Relaxed crystal structures

ErPd2Sn (Fm-3m), relaxed in r2SCAN:
{"group": "Fm-3m", "cell": {"a": 6.704}, "sites": [["Er", "4a", 0, 0, 0], ["Pd", "8c", 0.25, 0.25, 0.25], ["Sn", "4b", 0.5, 0.5, 0.5]]}

ErPd2Pb (Fm-3m), relaxed in r2SCAN:
{"group": "Fm-3m", "cell": {"a": 6.797}, "sites": [["Er", "4a", 0, 0, 0], ["Pd", "8c", 0.25, 0.25, 0.25], ["Pb", "4b", 0.5, 0.5, 0.5]]}

ErPt2Sn (P63/mmc), relaxed in r2SCAN:
{"group": "P6_3/mmc", "cell": {"a": 4.509, "c": 8.994}, "sites": [["Er", "2c", "1/3", "2/3", 0.25], ["Pt", "4f", "1/3", "2/3", 0.5902], ["Sn", "2a", 0, 0, 0]]}

ErPt2B (P6222), relaxed in r2SCAN:
{"group": "P6_222", "cell": {"a": 5.282, "c": 7.937}, "sites": [["Er", "3c", 0.5, 0, 0], ["Pt", "6i", 0.1522, 0.3044, 0], ["B", "3d", 0.5, 0, 0.5]]}

ErPdPt2 (P4/mmm), relaxed in r2SCAN:
{"group": "P4/mmm", "cell": {"a": 4.041, "c": 4.118}, "sites": [["Er", "1a", 0, 0, 0], ["Pd", "1c", 0.5, 0.5, 0], ["Pt", "2e", 0, 0.5, 0.5]]}

ErPt2Au (P4/mmm), relaxed in r2SCAN:
{"group": "P4/mmm", "cell": {"a": 4.175, "c": 4.001}, "sites": [["Er", "1a", 0, 0, 0], ["Au", "1c", 0.5, 0.5, 0], ["Pt", "2e", 0, 0.5, 0.5]]}

ErPdPt2 (P4/mmm), relaxed in PBE:
{"group": "P4/mmm", "cell": {"a": 4.076, "c": 4.147}, "sites": [["Er", "1a", 0, 0, 0], ["Pd", "1c", 0.5, 0.5, 0], ["Pt", "2e", 0, 0.5, 0.5]]}

ErPd2Si (Pnma), relaxed in r2SCAN:
{"group": "Pnma", "cell": {"a": 7.256, "b": 6.92, "c": 5.472}, "sites": [["Er", "4c", 0.0286, 0.25, 0.1427], ["Pd", "8d", 0.1784, 0.0514, 0.5936], ["Si", "4c", 0.3782, 0.25, 0.8577]]}
